Relaxed structures: Fm-3m LaS(100) on P-62m TaN(10-10)

5 cells of LaS(100) on 6 of TaN(10-10), with [001] along [1-213]; the film is strained by +4.4% and +0.8% in the plane and −0.9% along its normal. The learned potential PET-MAD placed the film on the substrate, for up to three pairs of terminations. DFT then relaxed up to 6 Å on each side of the interface, with the rest of the substrate held and the rest of the film rigid, and the same atoms of each slab alone.

The interface (20 La, 54 N, 20 S and 54 Ta atoms), relaxed in r2SCAN+rVV10:
148
Lattice="2.905 5.1927 0 -14.5249 5.1927 0 0 0 38.4" pbc="T T F"
N -2.9 1.69 7.672
N 0.005 1.691 7.672
Ta -13.072 5.429 7.697
Ta -10.167 5.429 7.697
Ta -7.262 5.429 7.697
Ta -4.357 5.429 7.697
Ta -1.452 5.429 7.697
Ta 1.453 5.429 7.697
N -11.615 6.883 7.672
N -8.71 6.883 7.672
N -5.805 6.883 7.672
N -2.9 6.883 7.672
N -11.618 4.234 8.623
N -8.713 4.234 8.623
N -5.808 4.234 8.623
N -2.903 4.234 8.623
N 0.002 4.234 8.623
N -11.618 9.427 8.623
Ta -7.26 2.652 8.961
Ta -4.355 2.652 8.961
Ta -1.45 2.652 8.961
Ta 1.455 2.652 8.961
Ta -10.165 7.845 8.961
Ta -7.26 7.845 8.961
Ta 0.001 0 10.49
N -2.903 2.042 10.456
N 0.002 2.042 10.456
Ta -11.619 5.192 10.49
Ta -8.714 5.192 10.49
Ta -5.809 5.192 10.49
Ta -2.904 5.192 10.49
Ta 0.001 5.192 10.49
N -11.618 7.235 10.456
N -8.713 7.235 10.456
N -5.808 7.235 10.456
N -2.903 7.235 10.456
Ta -4.357 2.595 11.968
Ta -1.452 2.595 11.968
Ta 1.453 2.595 11.968
Ta -10.167 7.788 11.968
Ta -7.262 7.788 11.968
Ta -4.357 7.788 11.968
N -11.62 4.173 12.246
N -8.715 4.173 12.246
N -5.81 4.173 12.246
N -2.905 4.173 12.246
N 0 4.173 12.246
N -11.62 9.366 12.246
N -2.905 1.577 13.211
N 0 1.577 13.211
N -11.62 6.769 13.211
N -8.715 6.769 13.211
N -5.81 6.769 13.211
N -2.905 6.769 13.211
Ta -13.072 5.193 13.478
Ta -10.167 5.193 13.478
Ta -7.262 5.193 13.478
Ta -4.358 5.193 13.478
Ta -1.453 5.193 13.478
Ta 1.453 5.193 13.478
Ta -5.804 2.612 14.971
Ta -2.904 2.601 14.979
Ta -0.005 2.592 14.982
N -11.626 4.634 14.966
N -8.718 4.642 14.963
N -5.799 4.646 14.97
N -2.902 4.64 14.983
N -0.006 4.631 14.974
Ta -11.626 7.782 14.979
Ta -8.722 7.792 14.968
Ta -5.808 7.802 14.96
N -11.626 9.817 14.972
Ta -13.085 5.177 16.475
Ta -10.177 5.193 16.46
Ta -7.26 5.219 16.451
Ta -4.342 5.229 16.481
Ta -1.457 5.206 16.484
Ta 1.447 5.178 16.474
N -2.901 1.585 16.741
N -0.012 1.556 16.731
N -11.626 6.753 16.739
N -8.729 6.768 16.716
N -5.801 6.789 16.707
N -2.894 6.808 16.741
N -0.01 4.136 17.689
N -8.723 4.186 17.674
N -5.804 4.227 17.691
N -11.637 9.329 17.728
N -8.729 9.347 17.684
N -2.881 4.241 17.78
Ta -7.259 2.639 17.982
Ta -1.459 2.559 18.045
Ta -4.346 2.653 17.999
Ta -13.076 7.707 18.03
Ta -10.177 7.755 18.02
Ta -7.268 7.775 17.969
Ta -0.013 5.286 19.312
N 0.005 1.892 19.402
N -2.926 2.086 19.434
Ta -11.566 5.202 19.404
Ta -8.77 5.212 19.4
Ta -5.857 5.297 19.404
N -8.685 7.196 19.409
N -5.828 7.255 19.37
N -5.814 2.25 19.466
Ta -2.874 5.466 19.5
N -11.603 7.19 19.501
Ta -11.651 10.302 19.498
La -4.099 3.188 21.425
S -10.228 4.745 21.527
La -13.307 7.19 21.533
La -9.544 7.77 21.503
La -4.939 7.846 21.506
S -6.502 5.26 21.82
S -2.803 5.908 22.028
S -11.663 9.605 21.952
La 0.079 5.289 22.142
S -1.423 2.665 22.204
S -8.094 3.003 24.634
S -9.153 7.36 24.598
S -4.098 3.933 24.747
La -10.598 4.756 24.726
S -13.174 6.392 24.696
La -6.622 5.588 24.761
La -2.64 6.557 24.817
La -11.732 8.961 24.81
La -1.374 2.575 24.915
S 0.078 5.138 24.891
S -1.367 2.568 27.683
La -8.046 3.086 27.693
La -3.979 4.125 27.693
S -10.663 4.646 27.683
La 0.088 5.163 27.693
S -6.596 5.684 27.683
La -13.275 6.202 27.693
S -2.529 6.723 27.683
La -9.208 7.24 27.693
S -11.825 8.8 27.683
La -1.366 2.566 30.456
La -10.662 4.643 30.456
La -6.595 5.682 30.456
La -2.528 6.72 30.456
La -11.824 8.797 30.456
S -8.045 3.086 30.695
S -3.978 4.124 30.695
S 0.089 5.163 30.695
S -13.274 6.202 30.695
S -9.207 7.24 30.695

The strained slab of Fm-3m LaS(100) alone (20 La and 20 S atoms), relaxed in r2SCAN+rVV10:
40
Lattice="2.905 5.1927 0 -14.5249 5.1927 0 0 0 22.4" pbc="T T F"
S -1.393 2.576 6.744
S -10.69 4.653 6.744
S -6.622 5.691 6.744
S -2.555 6.73 6.744
S -11.852 8.807 6.744
La -8.078 3.095 6.982
La -4.011 4.133 6.982
La 0.056 5.172 6.982
La -13.307 6.21 6.982
La -9.24 7.249 6.982
La -1.395 2.576 9.751
S -8.079 3.096 9.755
S -4.011 4.135 9.755
La -10.691 4.653 9.751
S 0.055 5.173 9.755
La -6.624 5.691 9.751
S -13.308 6.212 9.755
La -2.557 6.73 9.751
S -9.241 7.251 9.755
La -11.853 8.807 9.751
S -1.396 2.576 12.644
S -10.692 4.653 12.644
S -6.625 5.692 12.644
S -2.558 6.73 12.644
S -11.854 8.807 12.644
La -8.074 3.093 12.654
La -4.007 4.132 12.654
La 0.06 5.171 12.654
La -13.303 6.209 12.654
La -9.236 7.248 12.654
La -1.395 2.574 15.417
La -10.691 4.651 15.417
La -6.624 5.689 15.417
La -2.557 6.728 15.417
La -11.853 8.805 15.417
S -8.073 3.093 15.656
S -4.006 4.132 15.656
S 0.061 5.17 15.656
S -13.302 6.209 15.656
S -9.235 7.247 15.656

The interface (20 La, 54 N, 20 S and 54 Ta atoms), relaxed in r2SCAN+rVV10:
148
Lattice="2.905 5.1927 0 -14.5249 5.1927 0 0 0 38.4" pbc="T T F"
N -8.71 4.114 7.375
N -5.805 4.114 7.375
N -2.9 4.114 7.375
N 0.005 4.114 7.375
N -11.615 9.307 7.375
N -8.71 9.307 7.375
Ta -7.258 2.806 7.756
Ta -4.353 2.806 7.756
Ta -1.448 2.806 7.756
Ta 1.457 2.806 7.756
Ta -10.163 7.998 7.756
Ta -7.258 7.998 7.756
Ta 0.001 0.018 9.031
Ta -11.619 5.21 9.031
Ta -8.714 5.21 9.031
Ta -5.809 5.21 9.031
Ta -2.904 5.21 9.031
Ta 0.001 5.21 9.031
N -2.901 2.041 9.121
N 0.004 2.041 9.121
N -11.616 7.234 9.121
N -8.711 7.234 9.121
N -5.806 7.234 9.121
N -2.901 7.234 9.121
Ta -7.261 2.6 10.623
Ta -4.356 2.6 10.623
Ta -1.451 2.6 10.623
Ta 1.454 2.6 10.623
Ta -10.166 7.793 10.623
Ta -7.261 7.793 10.623
N -11.619 4.197 10.826
N -8.714 4.197 10.826
N -5.809 4.197 10.826
N -2.904 4.197 10.826
N 0.001 4.197 10.826
N -11.619 9.389 10.826
N -2.904 1.585 11.852
N 0.001 1.585 11.852
N -11.619 6.778 11.852
N -8.714 6.778 11.852
N -5.809 6.778 11.852
N -2.904 6.778 11.852
Ta -13.072 5.196 12.093
Ta -10.167 5.196 12.093
Ta -7.262 5.196 12.093
Ta -4.357 5.196 12.093
Ta -1.452 5.196 12.093
Ta 1.453 5.196 12.093
Ta -5.81 2.596 13.606
Ta -2.905 2.596 13.606
Ta 0 2.596 13.606
N -11.62 4.636 13.606
N -8.715 4.636 13.606
N -5.81 4.636 13.606
N -2.905 4.636 13.606
N 0 4.636 13.606
Ta -11.62 7.789 13.606
Ta -8.715 7.789 13.606
Ta -5.81 7.789 13.606
N -11.62 9.829 13.606
Ta -13.073 5.178 15.116
Ta -10.167 5.174 15.12
Ta -7.267 5.182 15.117
Ta -4.36 5.193 15.112
Ta -1.454 5.196 15.105
Ta 1.456 5.189 15.107
N -2.909 1.572 15.348
N 0.008 1.565 15.338
N -11.614 6.755 15.354
N -8.719 6.751 15.356
N -5.814 6.763 15.356
N -2.91 6.77 15.357
N -2.908 4.203 16.346
N 0.008 4.201 16.343
N -11.621 4.163 16.363
N -8.719 4.174 16.392
N -5.821 4.189 16.364
N -11.617 9.385 16.381
Ta -1.452 2.602 16.538
Ta -4.363 2.608 16.579
Ta -13.063 7.786 16.566
Ta -10.167 7.765 16.598
Ta -7.268 7.755 16.594
Ta -4.359 7.777 16.599
N 0.017 2.016 17.974
N -2.916 2.086 18.02
Ta 0.014 5.25 18.135
N -8.735 7.128 18.072
N -11.617 7.203 18.065
N -5.809 7.178 18.063
N -2.895 7.242 18.074
Ta -8.71 5.086 18.242
Ta -5.81 5.13 18.204
Ta -11.631 5.157 18.164
Ta -2.929 5.209 18.168
Ta -11.611 10.376 18.214
Ta -1.383 2.774 19.352
Ta 1.417 2.648 19.459
Ta -7.257 7.742 19.467
Ta -10.206 7.83 19.518
Ta -4.329 2.644 19.561
Ta -4.371 7.672 19.585
N -2.864 4.076 19.824
N 0.053 4.156 19.787
N -8.727 9.227 19.791
N -5.839 3.956 19.875
N -8.775 3.971 19.988
N -11.644 9.23 19.98
La -1.456 0.579 21.357
S -8.78 7.076 21.631
La -10.599 4.751 21.666
La -6.667 4.963 21.707
La -2.438 5.255 21.781
S -4.717 7.216 22.126
S -3.952 2.615 22.232
La -11.636 8.151 22.397
S -13.209 5.583 22.469
S -0.08 3.562 22.557
S -6.488 4.741 24.942
S -10.471 3.804 24.962
S -2.491 5.601 25.042
La -5.015 7.313 25.032
La -3.914 2.99 25.058
S -1.335 1.457 25.155
La 0.133 4.087 25.206
La -13.125 5.302 25.213
La -9.028 6.4 25.182
S -11.659 7.879 25.222
La -1.262 1.576 28.044
S -3.879 3.135 28.034
S 0.188 4.174 28.034
La -6.49 4.691 28.044
S -13.175 5.212 28.034
La -2.424 5.73 28.044
S -9.108 6.251 28.034
S -5.041 7.289 28.034
La -11.72 7.807 28.044
La -7.652 8.845 28.044
La -3.878 3.133 30.807
La 0.189 4.171 30.807
La -13.174 5.21 30.807
La -9.107 6.248 30.807
La -5.04 7.287 30.807
S -1.26 1.575 31.046
S -6.489 4.691 31.046
S -2.422 5.73 31.046
S -11.718 7.807 31.046
S -7.651 8.845 31.046

The interface (20 La, 54 N, 20 S and 54 Ta atoms), relaxed in r2SCAN+rVV10:
148
Lattice="2.905 5.1927 0 -14.5249 5.1927 0 0 0 38.4" pbc="T T F"
Ta -5.803 2.646 7.602
Ta -2.898 2.646 7.602
Ta 0.007 2.646 7.602
Ta -11.613 7.839 7.602
Ta -8.708 7.839 7.602
Ta -5.803 7.839 7.602
N -11.617 4.528 7.74
N -8.712 4.528 7.74
N -5.807 4.528 7.74
N -2.902 4.528 7.74
N 0.003 4.528 7.74
N -11.617 9.721 7.74
Ta -13.069 5.159 9.096
Ta -10.164 5.159 9.096
Ta -7.259 5.159 9.096
Ta -4.354 5.159 9.096
Ta -1.449 5.159 9.096
Ta 1.456 5.159 9.096
N -2.901 1.628 9.322
N 0.004 1.628 9.322
N -11.617 6.821 9.322
N -8.711 6.821 9.322
N -5.806 6.821 9.322
N -2.901 6.821 9.322
N -11.617 4.198 10.408
N -8.712 4.198 10.408
N -5.807 4.198 10.408
N -2.902 4.198 10.408
N 0.003 4.198 10.408
N -11.617 9.39 10.408
Ta -7.26 2.612 10.631
Ta -4.355 2.612 10.631
Ta -1.45 2.612 10.631
Ta 1.455 2.612 10.631
Ta -10.165 7.804 10.631
Ta -7.26 7.804 10.631
Ta 0.002 0.012 12.147
N -2.903 2.032 12.126
N 0.002 2.032 12.126
Ta -11.618 5.205 12.147
Ta -8.713 5.205 12.147
Ta -5.808 5.205 12.147
Ta -2.903 5.205 12.147
Ta 0.002 5.205 12.147
N -11.618 7.225 12.126
N -8.713 7.225 12.126
N -5.808 7.225 12.126
N -2.903 7.225 12.126
Ta -7.262 2.596 13.638
Ta -4.357 2.596 13.638
Ta -1.452 2.596 13.638
Ta 1.452 2.596 13.638
Ta -10.167 7.789 13.638
Ta -7.263 7.789 13.638
N -11.62 4.173 13.905
N -8.715 4.173 13.905
N -5.81 4.173 13.905
N -2.905 4.173 13.905
N 0 4.173 13.905
N -11.62 9.366 13.905
N -2.906 1.579 14.864
N 0.002 1.581 14.858
N -11.616 6.77 14.866
N -8.716 6.764 14.866
N -5.812 6.765 14.87
N -2.906 6.769 14.867
Ta -13.072 5.197 15.134
Ta -10.168 5.186 15.14
Ta -7.263 5.186 15.145
Ta 1.453 5.2 15.136
Ta -4.356 5.188 15.152
Ta -1.454 5.198 15.155
Ta -5.801 2.588 16.639
Ta -2.897 2.614 16.627
Ta 0 2.615 16.616
N -11.628 4.613 16.625
N -8.721 4.617 16.63
N -5.812 4.623 16.641
N -0.002 4.662 16.642
Ta -11.604 7.778 16.635
Ta -8.733 7.767 16.643
Ta -5.815 7.765 16.646
N -11.61 9.83 16.606
N -2.898 4.647 16.656
Ta -13.08 5.177 18.13
Ta -10.18 5.17 18.115
Ta -7.275 5.189 18.142
Ta 1.464 5.285 18.12
Ta -4.366 5.187 18.16
Ta -1.433 5.234 18.188
N -0.014 1.599 18.391
N -2.882 1.653 18.407
N -11.606 6.706 18.405
N -8.747 6.748 18.415
N -5.815 6.735 18.415
N -2.899 6.779 18.408
Ta 1.462 2.748 19.314
N -11.591 9.357 19.254
N -8.711 4.241 19.413
N -2.951 4.246 19.438
N 0.086 4.342 19.42
N -8.743 9.338 19.393
Ta -7.273 2.625 19.489
N -5.913 4.214 19.49
Ta -7.278 7.848 19.477
Ta -4.346 2.644 19.562
Ta -1.409 2.74 19.582
Ta -10.212 7.784 19.592
La -7.763 5.03 21.552
La -3.491 5.233 21.635
S -5.88 7.365 21.596
La 0.359 5.827 21.678
S -10.287 6.438 21.896
S -4.888 2.63 21.995
S -1.222 3.348 22.102
La -8.713 8.963 22.081
La -13.007 7.372 22.192
S -11.463 9.998 22.235
S -7.58 4.53 24.724
S -2.49 1.155 24.849
La -5.035 2.812 24.842
S -3.614 5.441 24.786
La -1.061 3.78 24.916
La -10.19 6.061 24.87
La -6.13 7.123 24.86
S -12.922 7.491 24.991
S -8.748 8.64 24.95
La -11.452 10.064 25.004
La -2.42 1.296 27.812
S -5.037 2.856 27.802
S -0.971 3.894 27.802
La -7.649 4.412 27.812
La -3.582 5.451 27.812
S -10.267 5.972 27.802
S -6.199 7.01 27.802
La -12.878 7.528 27.812
La -8.811 8.566 27.812
S -11.428 10.126 27.802
La -5.037 2.853 30.575
La -0.97 3.892 30.575
La -10.266 5.969 30.575
La -6.199 7.008 30.575
La -11.428 10.123 30.575
S -2.419 1.296 30.814
S -7.648 4.412 30.814
S -3.581 5.45 30.814
S -12.877 7.527 30.814
S -8.81 8.566 30.814
